Relaxed structures from a DFT study of an O vacancy holding one H in amorphous In-Ga-Zn oxide (In:Ga:Zn = 5:1:6)

They can include metastable forms and reference structures, such as a clean host or a free molecule. Learned potentials proposed many of the starting structures, and made any amorphous part.

A periodic cell (Ga6HIn30O89Zn36, charge +1), relaxed in r2SCAN:
162
Lattice="12.7451 0 0 0 12.7451 0 0 0 12.7451" pbc="T T T"
O 6.847 4.574 0.227
Ga 2.944 5.145 0.166
O 10.48 6.294 0.221
O 8.845 12.485 0.173
O 1.249 11.479 0.267
O 3.707 3.486 0.482
O 4.12 6.504 0.511
O 9.337 9.032 0.515
Zn 8.678 4.014 0.791
Zn 11.341 9.313 0.819
O 1.199 1.642 0.928
O 1.339 5.645 0.986
Zn 3.081 11.653 1.042
Zn 12.465 2.917 1.19
O 5.162 11.602 1.193
O 10.988 11.201 1.26
Zn 12.595 12.624 1.256
In 5.799 3.161 1.439
Zn 8.903 10.863 1.4
O 2.763 9.505 1.501
In 9.095 7.102 1.597
In 9.303 1.181 1.756
O 7.052 7.207 1.775
Zn 3.361 7.596 1.865
O 11.365 1.339 2.117
O 7.778 2.57 2.14
In 5.717 9.572 2.058
In 2.689 2.242 2.216
O 9.104 5.024 2.351
O 12.232 8.926 2.579
O 4.704 1.984 2.732
O 7.71 9.967 2.7
O 2.952 12.628 2.783
O 12.205 3.932 2.887
O 2.89 4.228 3.034
In 1.392 9.537 3.099
O 0.394 11.543 3.093
O 9.045 12.302 3.15
In 5.048 12.711 3.093
In 1.125 5.373 3.176
O 4.816 7.981 3.203
O 5.89 4.638 3.315
O 2.063 7.335 3.334
In 11.025 11.421 3.442
Zn 6.264 6.651 3.495
O 9.802 7.475 3.489
Zn 10.603 5.188 3.616
In 7.895 3.861 3.799
O 5.32 10.752 3.815
O 1.275 1.789 3.924
Ga 11.434 8.144 4.029
Ga 1.553 12.683 3.965
In 11.704 2.151 4.113
O 12.135 6.317 4.08
Zn 8.525 8.837 4.134
Zn 7.28 11.299 4.153
Ga 4.261 4.343 4.281
O 9.536 2.404 4.4
O 6.69 0.446 4.453
O 10.334 9.799 4.6
O 11.122 0.168 4.923
Zn 8.942 0.608 4.87
In 3.483 7.783 4.906
O 2.406 9.722 4.925
O 7.353 7.425 5.018
O 9.266 4.94 5.145
O 4.362 5.872 5.394
Zn 4.214 10.606 5.404
O 3.909 2.949 5.497
O 1.615 4.898 5.461
O 6.972 3.189 5.749
O 1.3 12.293 5.716
In 1.728 2.8 5.782
O 12.273 8.37 5.76
O 7.689 10.226 5.781
O 4.141 12.536 5.754
In 5.532 1.503 5.862
O 12.404 2.66 6.045
In 0.177 6.341 6.038
Zn 9.047 3.256 6.144
Zn 8.646 6.433 6.182
Zn 6.578 8.649 6.278
O 4.679 8.92 6.386
Zn 12.238 12.453 6.389
O 1.984 7.421 6.559
In 10.589 9.513 6.684
O 8.489 0.333 6.767
In 1.234 9.455 6.829
Zn 6.159 4.466 6.929
Ga 2.708 12.475 6.906
In 3.037 5.636 7.112
O 9.759 7.662 7.214
Ga 7.886 11.361 7.232
O 12.28 10.625 7.294
O 2.165 1.424 7.525
O 11.886 5.397 7.526
Zn 11.708 3.455 7.626
O 7.668 5.358 7.745
O 2.676 10.797 7.692
O 9.78 2.861 7.832
O 5.115 1.491 7.894
O 4.632 4.567 8.017
O 9.538 10.835 7.984
O 11.881 0.411 8.169
In 9.854 0.763 8.284
O 1.972 4.207 8.315
Zn 4.487 8.67 8.326
O 6.631 8.195 8.389
In 3.521 2.737 8.564
In 10.853 6.63 8.732
O 3.529 7.043 8.874
Zn 0.737 1.293 8.961
Zn 8.672 3.964 8.975
H 7.064 8.88 8.955
O 0.831 8.958 9.14
Zn 12.293 11.436 9.13
In 6.34 11.227 9.298
Zn 6.069 1.685 9.485
O 12.177 2.881 9.459
In 7.384 6.515 9.5
Zn 2.388 10.5 9.635
O 4.608 10.091 9.712
Zn 4.212 5.357 9.828
O 9.388 5.574 9.842
Zn 9.548 9.967 9.755
O 1.261 12.126 9.852
O 7.561 2.829 10.074
In 1.861 7.369 10.1
O 10.481 8.178 10.06
In 0.949 4.142 10.241
O 9.742 0.842 10.341
O 4.699 2.992 10.323
O 7.73 9.977 10.317
O 1.966 2.195 10.428
O 0.067 6.188 10.359
O 6.38 0.075 10.626
Zn 12.168 9.05 10.573
O 11.157 10.776 10.583
O 5.852 5.715 10.685
O 2.601 5.363 11.053
In 11.11 2.368 11.231
Zn 6.293 3.8 11.248
O 2.628 9.064 11.196
Zn 9.696 6.921 11.372
O 7.806 7.278 11.464
Zn 4.499 9.316 11.492
In 8.034 1.235 11.562
In 1.403 0.429 11.711
Zn 3.623 2.24 11.721
Zn 10.581 12.085 11.906
O 12.03 0.659 12.025
Zn 7.754 9.165 12.039
O 12.36 3.879 12.155
O 3.474 0.364 12.254
Zn 5.404 0.057 12.396
O 12.651 8.411 12.383
In 12.462 6.086 12.498
O 6.237 1.842 12.572
O 9.486 2.545 12.607
In 6.151 6.604 12.713
O 5.837 8.935 12.725
Zn 1.476 9.565 12.707

A periodic cell (Ga6HIn30O89Zn36, charge +1), relaxed in HSE06:
162
Lattice="12.7451 0 0 0 12.7451 0 0 0 12.7451" pbc="T T T"
O 6.826 4.553 0.227
Ga 2.949 5.149 0.173
O 10.499 6.316 0.21
O 8.863 12.496 0.17
O 1.241 11.487 0.269
O 3.703 3.49 0.49
O 4.129 6.497 0.527
O 9.336 9.021 0.521
Zn 8.658 3.996 0.791
Zn 11.341 9.304 0.839
O 1.204 1.643 0.945
O 1.341 5.648 0.995
Zn 3.064 11.677 1.051
Zn 12.469 2.916 1.202
O 5.149 11.61 1.191
O 10.984 11.19 1.305
Zn 12.577 12.619 1.256
In 5.799 3.143 1.434
Zn 8.921 10.858 1.396
O 2.741 9.503 1.512
In 9.109 7.084 1.589
In 9.308 1.17 1.757
O 7.077 7.171 1.757
Zn 3.366 7.606 1.869
O 11.355 1.346 2.129
O 7.785 2.559 2.14
In 5.707 9.6 2.057
In 2.683 2.251 2.222
O 9.113 5.011 2.341
O 12.26 8.898 2.584
O 4.692 1.976 2.699
O 7.696 9.987 2.686
O 2.952 12.63 2.802
O 12.219 3.931 2.903
O 2.873 4.221 3.052
In 1.395 9.532 3.11
O 0.395 11.531 3.111
In 5.041 12.716 3.078
In 1.126 5.378 3.178
O 4.822 8 3.195
O 9.052 12.316 3.171
O 5.891 4.633 3.323
O 2.076 7.323 3.347
Zn 6.264 6.659 3.473
O 9.811 7.486 3.466
In 11.029 11.425 3.453
Zn 10.603 5.176 3.616
In 7.895 3.851 3.787
O 5.31 10.767 3.803
O 1.275 1.789 3.927
Ga 11.441 8.134 4.022
Ga 1.544 12.685 3.966
In 11.714 2.159 4.118
O 12.139 6.306 4.091
Zn 8.527 8.849 4.105
Zn 7.272 11.324 4.146
Ga 4.257 4.349 4.28
O 6.649 0.458 4.437
O 9.554 2.415 4.41
O 10.347 9.798 4.588
O 11.15 0.173 4.917
Zn 9.015 0.608 4.891
In 3.488 7.784 4.904
O 2.4 9.711 4.928
O 7.344 7.451 4.997
O 9.238 4.943 5.124
O 4.338 5.875 5.391
Zn 4.21 10.611 5.395
O 3.906 2.944 5.482
O 1.615 4.892 5.494
O 6.968 3.187 5.735
O 1.315 12.32 5.721
In 5.521 1.502 5.85
In 1.732 2.796 5.771
O 12.279 8.363 5.752
O 7.678 10.259 5.772
O 4.154 12.526 5.804
O 12.416 2.672 6.045
In 0.187 6.346 6.037
Zn 9.025 3.269 6.138
Zn 8.607 6.435 6.151
Zn 6.58 8.68 6.261
O 4.678 8.919 6.377
Zn 12.254 12.451 6.395
O 1.983 7.422 6.558
In 10.609 9.504 6.657
O 8.552 0.321 6.785
In 1.241 9.448 6.831
Zn 6.153 4.452 6.928
Ga 2.708 12.477 6.922
In 3.026 5.64 7.114
O 9.754 7.659 7.153
Ga 7.922 11.357 7.239
O 12.291 10.614 7.276
O 2.18 1.436 7.537
O 11.91 5.433 7.544
Zn 11.726 3.484 7.629
O 7.65 5.359 7.749
O 2.655 10.798 7.701
O 9.785 2.9 7.823
O 5.144 1.552 7.872
O 4.624 4.587 8.01
O 9.546 10.758 7.96
O 11.877 0.414 8.169
In 9.877 0.831 8.292
Zn 4.496 8.67 8.321
O 1.994 4.22 8.354
O 6.641 8.181 8.393
In 3.539 2.757 8.544
In 10.773 6.63 8.669
O 3.513 7.054 8.876
Zn 0.742 1.301 8.972
Zn 8.644 3.959 8.976
H 7.064 8.863 8.961
Zn 12.285 11.432 9.117
O 0.837 8.962 9.151
In 6.376 11.207 9.313
Zn 6.054 1.652 9.5
O 12.173 2.899 9.472
In 7.355 6.502 9.505
Zn 2.357 10.495 9.638
Zn 9.547 9.933 9.737
O 4.641 10.086 9.706
Zn 4.196 5.374 9.824
O 9.363 5.58 9.82
O 1.244 12.133 9.863
O 10.487 8.145 10.03
O 7.55 2.816 10.076
In 1.864 7.377 10.109
O 9.748 0.867 10.338
O 4.68 2.952 10.316
In 0.954 4.149 10.258
O 7.737 9.946 10.327
O 0.118 6.188 10.409
O 1.923 2.196 10.467
O 6.402 0.058 10.632
Zn 12.155 9.027 10.572
O 11.146 10.764 10.566
O 5.842 5.699 10.687
O 2.616 5.352 11.069
In 11.126 2.379 11.249
Zn 6.266 3.778 11.243
O 2.634 9.066 11.195
Zn 9.693 6.9 11.355
O 7.796 7.244 11.466
Zn 4.51 9.315 11.48
In 8.042 1.242 11.565
In 1.392 0.424 11.718
Zn 3.574 2.256 11.723
Zn 10.572 12.108 11.851
O 12.026 0.664 12.032
Zn 7.743 9.129 12.048
O 3.46 0.368 12.247
O 12.354 3.883 12.169
Zn 5.387 0.071 12.387
O 12.649 8.424 12.385
In 12.475 6.091 12.508
O 6.252 1.836 12.57
O 9.49 2.542 12.601
In 6.15 6.582 12.722
O 5.829 8.929 12.742
Zn 1.479 9.569 12.707

A periodic cell (Ga6HIn30O89Zn36, charge +1), relaxed in r2SCAN:
162
Lattice="12.7451 0 0 0 12.7451 0 0 0 12.7451" pbc="T T T"
O 5.813 8.919 0.018
O 6.854 4.565 0.167
Ga 2.943 5.154 0.15
O 10.428 6.24 0.193
O 8.865 12.497 0.212
O 1.234 11.476 0.269
O 3.717 3.495 0.476
O 4.122 6.51 0.493
O 9.372 9.013 0.626
Zn 8.693 4.035 0.767
O 1.212 1.656 0.919
Zn 11.348 9.315 0.855
O 1.335 5.652 0.976
Zn 3.051 11.644 1.046
O 5.141 11.564 1.136
Zn 12.465 2.916 1.189
Zn 12.562 12.62 1.237
O 11.002 11.204 1.278
In 5.811 3.158 1.387
Zn 8.906 10.878 1.437
O 2.751 9.499 1.515
In 9.115 7.093 1.629
In 9.302 1.192 1.773
O 7.067 7.176 1.755
Zn 3.367 7.583 1.87
O 11.368 1.361 2.115
O 7.773 2.584 2.124
In 5.695 9.569 2.08
In 2.697 2.267 2.211
O 9.117 5.014 2.352
O 12.241 8.931 2.621
O 4.722 2.018 2.739
O 7.679 9.986 2.722
O 2.975 12.665 2.779
O 12.205 3.945 2.884
In 5.098 12.723 2.943
O 2.896 4.263 3.007
In 1.406 9.53 3.137
O 0.413 11.546 3.092
In 1.123 5.385 3.168
O 4.816 7.969 3.21
O 9.067 12.299 3.164
O 5.887 4.655 3.288
O 2.092 7.326 3.361
In 11.046 11.401 3.445
Zn 6.289 6.664 3.484
O 9.79 7.471 3.536
Zn 10.604 5.188 3.631
In 7.893 3.872 3.778
O 5.267 10.804 3.801
O 1.271 1.823 3.905
Ga 1.547 12.717 3.928
In 11.7 2.17 4.111
O 12.14 6.318 4.082
Ga 11.423 8.146 4.061
Ga 4.26 4.368 4.247
Zn 8.507 8.858 4.167
Zn 7.241 11.304 4.189
O 6.669 0.462 4.358
O 9.522 2.391 4.408
O 10.342 9.803 4.618
O 11.15 0.172 4.91
Zn 9.029 0.563 4.897
In 3.516 7.795 4.936
O 7.326 7.441 5.017
O 2.4 9.742 4.959
O 9.259 4.934 5.141
O 3.883 2.946 5.443
Zn 4.249 10.629 5.445
O 1.621 4.879 5.458
O 4.425 5.824 5.461
In 5.522 1.606 5.648
O 6.919 3.252 5.721
O 1.32 12.393 5.698
In 1.709 2.785 5.796
O 12.257 8.342 5.798
O 7.686 10.228 5.78
In 0.165 6.312 6.043
O 12.388 2.66 6.058
Zn 9.005 3.256 6.14
O 4.27 12.514 6.052
Zn 8.617 6.437 6.159
Zn 6.615 8.61 6.403
O 4.668 8.928 6.367
Zn 12.242 12.451 6.389
O 1.979 7.392 6.536
In 10.592 9.514 6.702
O 8.498 0.297 6.767
Zn 6.045 4.663 6.794
In 1.231 9.407 6.861
Ga 2.656 12.441 6.943
In 2.997 5.615 7.126
O 9.727 7.667 7.198
O 12.3 10.637 7.273
Ga 7.892 11.32 7.267
O 11.862 5.395 7.538
O 2.202 1.429 7.567
Zn 11.666 3.454 7.639
H 4.932 0.533 7.689
O 7.578 5.418 7.693
O 2.623 10.78 7.724
O 5.195 1.463 7.844
O 9.728 2.885 7.84
O 4.577 4.494 8.024
O 9.553 10.802 8.018
O 11.863 0.412 8.166
In 9.832 0.784 8.3
O 1.888 4.211 8.313
Zn 4.572 8.623 8.349
O 6.555 8.346 8.365
In 3.428 2.773 8.673
In 10.804 6.643 8.712
Zn 8.547 4.039 8.91
O 3.496 7.032 8.854
Zn 0.706 1.293 8.972
O 0.806 8.927 9.13
Zn 12.309 11.426 9.121
In 7.341 6.751 9.394
In 6.479 10.933 9.389
O 12.156 2.867 9.469
Zn 6.069 1.62 9.565
Zn 2.417 10.498 9.667
Zn 4.233 5.423 9.807
O 9.284 5.638 9.78
Zn 9.575 9.961 9.8
O 4.586 10.071 9.775
O 1.277 12.146 9.845
O 7.563 2.801 10.042
In 1.846 7.359 10.102
O 10.473 8.168 10.075
O 4.733 2.91 10.317
In 0.905 4.155 10.264
O 9.733 0.817 10.357
O 1.977 2.222 10.43
O 0.057 6.186 10.386
O 5.889 5.752 10.622
Zn 12.168 9.024 10.592
O 11.225 10.771 10.598
O 6.369 12.742 10.57
O 7.966 10.338 10.71
O 2.617 5.344 11.033
Zn 6.345 3.87 11.146
In 11.083 2.361 11.242
O 2.588 9.047 11.216
Zn 9.631 6.883 11.354
O 7.775 7.369 11.438
Zn 4.459 9.29 11.544
In 8.014 1.183 11.573
In 1.392 0.43 11.713
Zn 3.65 2.221 11.754
Zn 10.555 12.076 11.876
O 12.022 0.657 12.029
O 3.458 0.348 12.247
O 12.343 3.877 12.158
Zn 7.771 9.185 12.169
Zn 5.384 12.721 12.3
O 12.631 8.389 12.414
In 12.429 6.091 12.513
O 6.217 1.759 12.582
O 9.462 2.542 12.596
In 6.162 6.613 12.681
Zn 1.448 9.554 12.733

A periodic cell (Ga6HIn30O89Zn36, charge +1), relaxed in HSE06:
162
Lattice="12.7451 0 0 0 12.7451 0 0 0 12.7451" pbc="T T T"
O 5.81 8.916 0.039
O 6.834 4.549 0.175
Ga 2.948 5.161 0.159
O 10.449 6.272 0.18
O 8.885 12.509 0.206
O 1.226 11.485 0.27
O 3.714 3.502 0.485
O 4.132 6.505 0.51
O 9.369 9.005 0.628
Zn 8.672 4.016 0.769
O 1.219 1.665 0.922
Zn 11.347 9.304 0.877
O 1.336 5.657 0.985
O 5.127 11.579 1.142
Zn 3.035 11.667 1.054
Zn 12.471 2.919 1.199
Zn 12.535 12.608 1.229
O 10.995 11.19 1.331
In 5.812 3.142 1.388
Zn 8.924 10.874 1.432
O 2.731 9.499 1.528
In 9.127 7.079 1.618
O 7.091 7.141 1.738
In 9.306 1.178 1.776
Zn 3.373 7.596 1.876
O 11.359 1.365 2.124
O 7.782 2.573 2.127
In 5.687 9.597 2.082
In 2.689 2.275 2.213
O 9.127 5.002 2.34
O 12.274 8.891 2.621
O 4.705 2.007 2.701
O 7.667 10.005 2.709
O 2.965 12.669 2.793
O 12.217 3.944 2.898
In 5.075 12.725 2.946
O 2.876 4.252 3.029
In 1.409 9.523 3.15
O 0.41 11.528 3.115
In 1.124 5.392 3.171
O 4.822 7.99 3.204
O 9.069 12.316 3.19
O 5.889 4.647 3.301
O 2.108 7.312 3.378
Zn 6.287 6.673 3.462
O 9.802 7.479 3.51
In 11.046 11.411 3.462
Zn 10.603 5.183 3.63
In 7.895 3.864 3.767
O 5.257 10.815 3.796
O 1.267 1.821 3.905
Ga 1.533 12.718 3.927
In 11.707 2.178 4.114
O 12.145 6.305 4.099
Ga 11.433 8.134 4.053
Zn 8.509 8.867 4.141
Ga 4.256 4.37 4.25
Zn 7.234 11.326 4.183
O 6.622 0.47 4.349
O 9.539 2.401 4.421
O 10.357 9.801 4.605
O 11.18 0.179 4.909
Zn 9.089 0.571 4.921
In 3.522 7.793 4.939
O 7.32 7.462 4.993
O 2.395 9.73 4.963
O 9.23 4.935 5.12
O 3.884 2.933 5.425
Zn 4.25 10.631 5.447
O 1.623 4.873 5.495
O 4.403 5.823 5.461
In 5.517 1.608 5.653
O 6.913 3.242 5.716
O 1.339 12.419 5.701
In 1.713 2.781 5.779
O 12.267 8.338 5.788
O 7.674 10.255 5.773
In 0.177 6.319 6.046
O 12.4 2.674 6.055
Zn 8.985 3.27 6.137
Zn 8.576 6.436 6.13
O 4.281 12.51 6.09
Zn 6.616 8.631 6.388
O 4.666 8.926 6.359
Zn 12.264 12.45 6.394
O 1.98 7.391 6.544
In 10.613 9.506 6.673
O 8.552 0.286 6.79
Zn 6.037 4.644 6.801
In 1.242 9.403 6.861
Ga 2.661 12.449 6.954
In 2.989 5.617 7.134
O 9.726 7.665 7.126
O 12.313 10.626 7.255
Ga 7.923 11.312 7.274
O 2.206 1.443 7.57
Zn 11.688 3.483 7.641
O 11.879 5.43 7.554
H 4.93 0.542 7.66
O 7.568 5.405 7.692
O 2.608 10.788 7.726
O 5.196 1.464 7.839
O 9.737 2.916 7.831
O 4.56 4.489 8.02
O 9.563 10.731 7.993
O 11.859 0.412 8.165
In 9.853 0.843 8.304
O 6.56 8.293 8.342
Zn 4.594 8.618 8.348
O 1.901 4.233 8.356
In 10.721 6.644 8.645
In 3.416 2.78 8.678
Zn 8.528 4.029 8.915
O 3.491 7.035 8.86
Zn 0.703 1.3 8.981
O 0.828 8.941 9.144
Zn 12.307 11.419 9.107
In 7.308 6.723 9.401
In 6.5 10.951 9.402
O 12.152 2.882 9.483
Zn 6.056 1.603 9.568
Zn 2.395 10.489 9.664
Zn 4.219 5.422 9.807
O 9.261 5.642 9.762
Zn 9.569 9.933 9.782
O 4.622 10.067 9.771
O 1.264 12.154 9.853
O 7.549 2.792 10.043
O 10.481 8.138 10.039
In 1.859 7.369 10.109
O 4.711 2.88 10.312
In 0.908 4.165 10.283
O 9.738 0.842 10.35
O 1.952 2.225 10.444
O 0.116 6.194 10.437
O 5.879 5.729 10.628
Zn 12.158 9.002 10.585
O 11.214 10.758 10.576
O 6.388 12.741 10.587
O 7.967 10.306 10.707
O 2.632 5.331 11.052
Zn 6.316 3.841 11.157
O 2.602 9.048 11.219
In 11.097 2.373 11.258
Zn 9.63 6.875 11.335
O 7.763 7.338 11.435
Zn 4.478 9.293 11.534
In 8.023 1.194 11.574
In 1.385 0.424 11.717
Zn 3.601 2.242 11.757
Zn 10.541 12.103 11.805
O 12.02 0.661 12.028
O 3.447 0.357 12.24
O 12.341 3.884 12.166
Zn 7.763 9.154 12.167
Zn 5.372 0.004 12.306
O 12.63 8.407 12.414
In 12.444 6.105 12.524
O 6.236 1.77 12.577
O 9.466 2.541 12.587
In 6.161 6.595 12.69
Zn 1.455 9.557 12.733

A periodic cell (Ga6HIn30O89Zn36, charge +1), relaxed in r2SCAN:
162
Lattice="12.7451 0 0 0 12.7451 0 0 0 12.7451" pbc="T T T"
O 6.853 4.425 0.015
O 5.81 8.918 0.045
Zn 1.434 9.514 0.018
Ga 2.938 5.118 0.171
O 10.43 6.211 0.161
O 1.24 11.43 0.244
O 8.848 12.552 0.191
O 3.701 3.437 0.476
O 4.189 6.394 0.569
Zn 8.686 4.067 0.73
O 9.359 9.021 0.695
Zn 11.317 9.351 0.855
O 1.171 1.624 0.956
O 1.327 5.649 0.983
Zn 3.029 11.65 1.087
Zn 12.479 2.945 1.206
O 10.98 11.247 1.249
In 5.796 3.044 1.258
O 5.096 11.603 1.288
Zn 12.598 12.653 1.264
Zn 8.872 10.926 1.46
In 9.148 7.052 1.617
O 2.791 9.54 1.569
O 7.105 7.062 1.719
In 9.314 1.214 1.783
Zn 3.357 7.581 1.813
O 11.361 1.388 2.109
O 7.744 2.57 2.051
In 5.615 9.629 2.095
In 2.704 2.24 2.198
O 9.142 4.976 2.334
O 4.748 1.979 2.686
O 12.175 9.035 2.656
O 7.635 10 2.723
O 2.912 12.693 2.779
O 12.204 3.957 2.902
O 2.876 4.245 2.985
In 1.382 9.542 3.118
O 0.389 11.575 3.072
O 9.065 12.296 3.138
In 1.12 5.394 3.16
O 4.816 7.97 3.17
In 4.991 12.71 3.175
O 5.893 4.677 3.268
O 2.066 7.353 3.316
In 11.034 11.386 3.448
Zn 6.28 6.683 3.468
O 9.768 7.469 3.529
Zn 10.618 5.159 3.637
In 7.858 3.876 3.727
O 1.255 1.832 3.939
O 5.278 10.755 3.891
Ga 1.516 12.728 3.961
In 11.712 2.162 4.112
O 12.126 6.352 4.064
Ga 11.388 8.159 4.055
Zn 8.481 8.854 4.102
Ga 4.264 4.384 4.202
Zn 7.22 11.293 4.216
O 9.522 2.425 4.335
O 6.732 0.474 4.461
O 10.252 9.814 4.647
Zn 8.948 0.626 4.834
O 11.134 0.169 4.905
In 3.509 7.796 4.884
O 2.405 9.739 4.918
O 7.31 7.538 5.05
O 9.236 4.973 5.105
O 3.881 2.992 5.411
O 1.604 4.939 5.436
O 4.377 5.872 5.377
Zn 4.2 10.619 5.501
O 4.117 12.618 5.614
In 5.499 1.608 5.742
O 6.962 3.267 5.697
O 1.271 12.306 5.706
In 1.712 2.851 5.797
O 12.269 8.417 5.75
O 7.576 10.382 5.921
In 0.189 6.4 6.014
O 12.379 2.691 6.054
Zn 9.027 3.283 6.08
Zn 8.626 6.48 6.13
Zn 6.601 8.728 6.433
O 4.652 8.892 6.388
Zn 12.214 12.436 6.392
O 1.988 7.461 6.553
In 10.596 9.498 6.721
O 8.681 0.474 6.787
Zn 6.1 4.635 6.778
In 1.273 9.508 6.783
Ga 2.726 12.554 6.821
In 3.01 5.628 7.097
O 9.749 7.655 7.219
O 12.305 10.613 7.33
Ga 8.072 11.52 7.252
O 2.216 1.464 7.501
O 11.925 5.476 7.522
Zn 11.731 3.562 7.614
O 2.772 10.865 7.571
O 7.558 5.538 7.693
O 5.159 1.581 7.778
O 9.76 3.056 7.805
O 4.632 4.588 7.946
O 9.545 10.749 8.05
O 11.936 0.42 8.172
In 9.986 1.018 8.316
O 1.958 4.146 8.264
Zn 4.437 8.508 8.305
In 3.624 2.76 8.53
O 6.511 8.594 8.516
O 6.851 12.058 8.513
Zn 6.649 1.219 8.81
In 10.831 6.63 8.751
Zn 0.794 1.311 8.94
Zn 8.51 4.109 8.874
O 3.461 6.927 8.864
Zn 12.311 11.45 9.16
O 1.003 9.082 9.293
O 12.142 2.895 9.434
In 7.317 6.827 9.399
Zn 2.445 10.592 9.505
O 7.51 2.632 9.827
O 9.261 5.661 9.786
Zn 9.589 9.979 9.844
In 6.269 10.508 9.755
O 1.306 12.14 9.826
Zn 4.205 5.297 9.855
O 4.272 9.806 9.865
In 1.841 7.299 10.126
O 10.523 8.195 10.079
In 0.96 4.118 10.219
O 9.756 0.879 10.348
O 4.542 3.235 10.343
O 0.015 6.17 10.328
O 1.913 2.158 10.438
O 5.911 5.77 10.574
Zn 12.219 9.068 10.624
O 11.228 10.793 10.629
O 8.005 10.325 10.813
Zn 6.293 3.759 10.958
H 5.78 11.922 10.991
O 2.55 5.313 11.075
In 11.164 2.381 11.254
Zn 9.642 6.923 11.348
O 7.78 7.392 11.441
In 8.101 1.314 11.574
In 1.398 0.408 11.712
Zn 3.619 2.228 11.662
O 2.564 8.411 11.696
Zn 4.306 9.005 11.694
O 12.034 0.647 12.024
Zn 10.582 12.062 11.959
O 12.389 3.882 12.163
O 3.439 0.409 12.319
Zn 7.765 9.157 12.287
O 6.21 1.63 12.364
Zn 5.322 12.61 12.377
In 12.449 6.094 12.481
O 12.557 8.388 12.451
O 9.503 2.603 12.561
In 6.189 6.507 12.659

A periodic cell (Ga6HIn30O89Zn36, charge +1), relaxed in HSE06:
162
Lattice="12.7451 0 0 0 12.7451 0 0 0 12.7451" pbc="T T T"
O 6.83 4.397 0.019
Zn 1.432 9.503 0.031
O 5.804 8.919 0.067
Ga 2.94 5.12 0.184
O 10.445 6.245 0.155
O 1.238 11.432 0.247
O 8.868 12.561 0.191
O 3.7 3.437 0.48
O 4.191 6.391 0.581
Zn 8.666 4.047 0.734
O 9.348 9.017 0.7
Zn 11.31 9.331 0.874
O 1.179 1.623 0.98
O 1.325 5.645 0.993
Zn 3.016 11.666 1.094
Zn 12.482 2.943 1.216
In 5.801 2.99 1.226
O 10.981 11.237 1.273
O 5.082 11.607 1.283
Zn 12.606 12.659 1.276
Zn 8.884 10.923 1.465
In 9.15 7.042 1.608
O 2.767 9.536 1.581
O 7.117 7.033 1.702
In 9.319 1.206 1.786
Zn 3.364 7.589 1.826
O 11.353 1.392 2.124
O 7.749 2.561 2.051
In 5.615 9.648 2.097
In 2.704 2.25 2.205
O 9.142 4.97 2.324
O 4.742 1.971 2.652
O 12.204 9.006 2.654
O 7.625 10.02 2.721
O 2.913 12.702 2.793
O 12.214 3.957 2.918
O 2.864 4.239 3.006
In 1.384 9.534 3.13
O 0.39 11.569 3.086
In 1.12 5.398 3.166
O 4.818 7.994 3.173
O 9.077 12.31 3.15
In 4.986 12.713 3.157
O 5.9 4.694 3.315
O 2.075 7.34 3.333
Zn 6.278 6.697 3.454
O 9.78 7.483 3.502
In 11.04 11.402 3.451
Zn 10.614 5.153 3.633
In 7.852 3.874 3.716
O 1.254 1.834 3.943
O 5.266 10.77 3.878
Ga 11.398 8.152 4.046
Ga 1.511 12.734 3.96
In 11.72 2.171 4.117
O 12.128 6.343 4.077
Zn 8.492 8.864 4.081
Ga 4.258 4.397 4.212
Zn 7.205 11.311 4.22
O 9.536 2.436 4.339
O 6.696 0.484 4.437
O 10.271 9.824 4.631
Zn 9.012 0.629 4.848
O 11.159 0.177 4.901
In 3.509 7.798 4.888
O 2.394 9.729 4.922
O 7.309 7.565 5.035
O 9.21 4.978 5.085
O 3.881 2.987 5.402
O 4.34 5.882 5.385
O 1.599 4.935 5.468
Zn 4.192 10.623 5.488
O 4.119 12.615 5.641
In 5.493 1.604 5.728
O 6.96 3.256 5.69
O 12.273 8.415 5.739
O 1.28 12.329 5.705
In 1.714 2.85 5.782
O 7.571 10.411 5.921
In 0.194 6.408 6.014
O 12.389 2.707 6.053
Zn 9.013 3.295 6.07
Zn 8.595 6.486 6.104
Zn 6.598 8.753 6.423
O 4.647 8.897 6.383
Zn 12.228 12.438 6.399
O 1.98 7.465 6.558
In 10.61 9.5 6.693
O 8.734 0.463 6.798
Zn 6.103 4.62 6.778
In 1.275 9.504 6.783
Ga 2.723 12.559 6.827
In 2.995 5.636 7.108
O 9.753 7.662 7.156
O 12.311 10.604 7.319
Ga 8.1 11.523 7.257
O 2.226 1.476 7.505
O 11.944 5.515 7.543
Zn 11.749 3.594 7.615
O 2.746 10.869 7.571
O 7.547 5.54 7.696
O 5.178 1.603 7.756
O 9.767 3.083 7.791
O 4.624 4.599 7.933
O 9.547 10.699 8.03
O 11.937 0.425 8.174
In 10.013 1.069 8.316
O 1.98 4.157 8.305
Zn 4.443 8.501 8.306
In 3.642 2.774 8.492
O 6.509 8.569 8.517
O 6.881 12.051 8.519
In 10.761 6.644 8.691
Zn 6.634 1.206 8.818
Zn 0.8 1.321 8.949
Zn 8.5 4.102 8.874
O 3.448 6.928 8.869
Zn 12.312 11.449 9.156
O 1.006 9.074 9.307
O 12.136 2.915 9.442
In 7.28 6.806 9.411
Zn 2.438 10.583 9.502
In 6.281 10.505 9.742
O 7.507 2.624 9.83
O 9.242 5.671 9.763
Zn 9.59 9.968 9.835
O 1.302 12.142 9.832
Zn 4.186 5.282 9.854
O 4.294 9.815 9.858
In 1.85 7.301 10.145
O 10.525 8.172 10.051
In 0.96 4.127 10.237
O 9.768 0.917 10.334
O 4.52 3.198 10.322
O 0.061 6.166 10.375
O 1.852 2.158 10.487
O 5.894 5.745 10.581
Zn 12.208 9.046 10.62
O 11.222 10.784 10.621
O 7.994 10.272 10.799
Zn 6.265 3.727 10.955
H 5.807 11.919 10.972
O 2.564 5.299 11.095
In 11.183 2.38 11.264
Zn 9.639 6.909 11.329
O 7.763 7.348 11.446
In 8.134 1.321 11.576
In 1.389 0.389 11.716
Zn 3.552 2.247 11.657
O 2.577 8.43 11.687
Zn 4.319 9.02 11.687
O 12.037 0.648 12.037
Zn 10.605 12.049 11.972
O 12.377 3.883 12.178
O 3.43 0.409 12.299
O 6.243 1.608 12.35
Zn 7.751 9.119 12.285
Zn 5.307 12.612 12.362
In 12.455 6.094 12.491
O 12.556 8.394 12.452
O 9.516 2.604 12.558
In 6.182 6.474 12.669
